Relaxed structures: Ti5Ga11

The amount of Nb in Ti5Ga11 was varied, by putting it in place of one Ti atom (site 5 of 5) in cells of 32 and 16 atoms. In each cell the atoms and the lattice relaxed.

Ti5Ga11 (P4mm), relaxed in HISS:
{"group": "P4mm", "cell": {"a": 3.844, "c": 16.464}, "sites": [["Ga", "1a", 0, 0, 0.7346], ["Ga", "1b", 0.5, 0.5, 0.2425], ["Ga", "1b", 0.5, 0.5, 0.9922], ["Ga", "2c", 0, 0.5, 0.1179], ["Ga", "2c", 0, 0.5, 0.3674], ["Ga", "2c", 0, 0.5, 0.6094], ["Ga", "2c", 0, 0.5, 0.8649], ["Ti", "1a", 0, 0, 0.0002], ["Ti", "1a", 0, 0, 0.2393], ["Ti", "1a", 0, 0, 0.4806], ["Ti", "1b", 0.5, 0.5, 0.495], ["Ti", "1b", 0.5, 0.5, 0.7337]]}

Nb substituting for Ti (site 5 of 5) in Ti5Ga11 (P4mm), 10% Nb, relaxed in r2SCAN:
{"group": "I4mm", "cell": {"a": 5.459, "c": 33.105}, "sites": [["Ga", "2a", 0, 0, 0.1209], ["Ga", "2a", 0, 0, 0.4967], ["Ga", "2a", 0, 0, 0.621], ["Ga", "2a", 0, 0, 0.9977], ["Ga", "4b", 0, 0.5, 0.368], ["Ga", "8c", 0.2488, 0.2488, 0.9334], ["Ga", "8c", 0.249, 0.249, 0.8042], ["Ga", "8c", 0.2496, 0.2496, 0.5589], ["Ga", "8c", 0.2499, 0.2499, 0.6832], ["Nb", "2a", 0, 0, 0.367], ["Ti", "2a", 0, 0, 0.2465], ["Ti", "2a", 0, 0, 0.7464], ["Ti", "2a", 0, 0, 0.8669], ["Ti", "4b", 0, 0.5, 0.1197], ["Ti", "4b", 0, 0.5, 0.2404], ["Ti", "4b", 0, 0.5, 0.4995]]}

Nb substituting for Ti (site 5 of 5) in Ti5Ga11 (P4mm), 10% Nb, relaxed in PBEsol:
{"group": "I4mm", "cell": {"a": 5.431, "c": 32.902}, "sites": [["Ga", "2a", 0, 0, 0.1211], ["Ga", "2a", 0, 0, 0.4965], ["Ga", "2a", 0, 0, 0.6212], ["Ga", "2a", 0, 0, 0.9974], ["Ga", "4b", 0, 0.5, 0.368], ["Ga", "8c", 0.2489, 0.2489, 0.9333], ["Ga", "8c", 0.2491, 0.2491, 0.8041], ["Ga", "8c", 0.2497, 0.2497, 0.559], ["Ga", "8c", 0.2499, 0.2499, 0.6834], ["Nb", "2a", 0, 0, 0.3669], ["Ti", "2a", 0, 0, 0.2464], ["Ti", "2a", 0, 0, 0.7464], ["Ti", "2a", 0, 0, 0.8667], ["Ti", "4b", 0, 0.5, 0.1198], ["Ti", "4b", 0, 0.5, 0.2405], ["Ti", "4b", 0, 0.5, 0.4995]]}

Nb substituting for Ti (site 5 of 5) in Ti5Ga11 (P4mm), 10% Nb, relaxed in HSE06:
{"group": "I4mm", "cell": {"a": 5.464, "c": 33.194}, "sites": [["Ga", "2a", 0, 0, 0.1207], ["Ga", "2a", 0, 0, 0.4969], ["Ga", "2a", 0, 0, 0.6207], ["Ga", "2a", 0, 0, 0.9977], ["Ga", "4b", 0, 0.5, 0.3681], ["Ga", "8c", 0.2491, 0.2491, 0.9334], ["Ga", "8c", 0.2492, 0.2492, 0.8042], ["Ga", "8c", 0.2497, 0.2497, 0.5588], ["Ga", "8c", 0.2498, 0.2498, 0.6835], ["Nb", "2a", 0, 0, 0.3669], ["Ti", "2a", 0, 0, 0.2466], ["Ti", "2a", 0, 0, 0.7466], ["Ti", "2a", 0, 0, 0.8666], ["Ti", "4b", 0, 0.5, 0.1199], ["Ti", "4b", 0, 0.5, 0.2403], ["Ti", "4b", 0, 0.5, 0.4993]]}

Nb substituting for Ti (site 5 of 5) in Ti5Ga11 (P4mm), 10% Nb, relaxed in HISS:
{"group": "I4mm", "cell": {"a": 5.431, "c": 33.051}, "sites": [["Ga", "2a", 0, 0, 0.1206], ["Ga", "2a", 0, 0, 0.497], ["Ga", "2a", 0, 0, 0.6205], ["Ga", "2a", 0, 0, 0.9979], ["Ga", "4b", 0, 0.5, 0.3682], ["Ga", "8c", 0.249, 0.249, 0.9335], ["Ga", "8c", 0.2491, 0.2491, 0.8043], ["Ga", "8c", 0.2497, 0.2497, 0.5587], ["Ga", "8c", 0.2498, 0.2498, 0.6833], ["Nb", "2a", 0, 0, 0.3671], ["Ti", "2a", 0, 0, 0.2466], ["Ti", "2a", 0, 0, 0.7467], ["Ti", "2a", 0, 0, 0.8668], ["Ti", "4b", 0, 0.5, 0.1197], ["Ti", "4b", 0, 0.5, 0.2402], ["Ti", "4b", 0, 0.5, 0.4992]]}

Nb substituting for Ti (site 5 of 5) in Ti5Ga11 (P4mm), 20% Nb, relaxed in r2SCAN:
16
Lattice="3.8582 0 0 0 3.8582 0 0 0 16.5987" pbc="T T T"
Ga 1.929 0 1.961
Ga 0 1.929 1.961
Ti 0 0 3.965
Ga 1.929 1.929 4.036
Ga 1.929 0 6.086
Ga 0 1.929 6.086
Ti 0 0 7.975
Ti 1.929 1.929 8.171
Ga 1.929 0 10.07
Ga 0 1.929 10.07
Ga 0 0 12.203
Nb 1.929 1.929 12.188
Ga 1.929 0 14.407
Ga 0 1.929 14.407
Ga 1.929 1.929 16.534
Ti 0 0 16.57

Nb substituting for Ti (site 5 of 5) in Ti5Ga11 (P4mm), 20% Nb, relaxed in PBEsol:
16
Lattice="3.8367 0 0 0 3.8367 0 0 0 16.5149" pbc="T T T"
Ga 1.918 0 1.951
Ga 0 1.918 1.951
Ti 0 0 3.945
Ga 1.918 1.918 4.018
Ga 1.918 0 6.06
Ga 0 1.918 6.06
Ti 0 0 7.941
Ti 1.918 1.918 8.125
Ga 1.918 0 10.019
Ga 0 1.918 10.019
Ga 0 0 12.144
Nb 1.918 1.918 12.126
Ga 1.918 0 14.331
Ga 0 1.918 14.331
Ga 1.918 1.918 16.44
Ti 0 0 16.488

Nb substituting for Ti (site 5 of 5) in Ti5Ga11 (P4mm), 20% Nb, relaxed in HSE06:
16
Lattice="3.865 0 0 0 3.865 0 0 0 16.6141" pbc="T T T"
Ga 1.933 0 1.959
Ga 0 1.933 1.959
Ti 0 0 3.967
Ga 1.933 1.933 4.039
Ga 1.933 0 6.101
Ga 0 1.933 6.101
Ti 0 0 7.983
Ti 1.933 1.933 8.184
Ga 1.933 0 10.08
Ga 0 1.933 10.08
Ga 0 0 12.218
Nb 1.933 1.933 12.195
Ga 1.933 0 14.417
Ga 0 1.933 14.417
Ga 1.933 1.933 16.543
Ti 0 0 16.583

Nb substituting for Ti (site 5 of 5) in Ti5Ga11 (P4mm), 20% Nb, relaxed in HISS:
16
Lattice="3.8434 0 0 0 3.8434 0 0 0 16.5367" pbc="T T T"
Ga 1.922 0 1.946
Ga 0 1.922 1.946
Ti 0 0 3.942
Ga 1.922 1.922 4.015
Ga 1.922 0 6.064
Ga 0 1.922 6.064
Ti 0 0 7.944
Ti 1.922 1.922 8.145
Ga 1.922 0 10.039
Ga 0 1.922 10.039
Nb 1.922 1.922 12.144
Ga 0 0 12.165
Ga 1.922 0 14.355
Ga 0 1.922 14.355
Ti 0 0 16.507
Ga 1.922 1.922 16.472
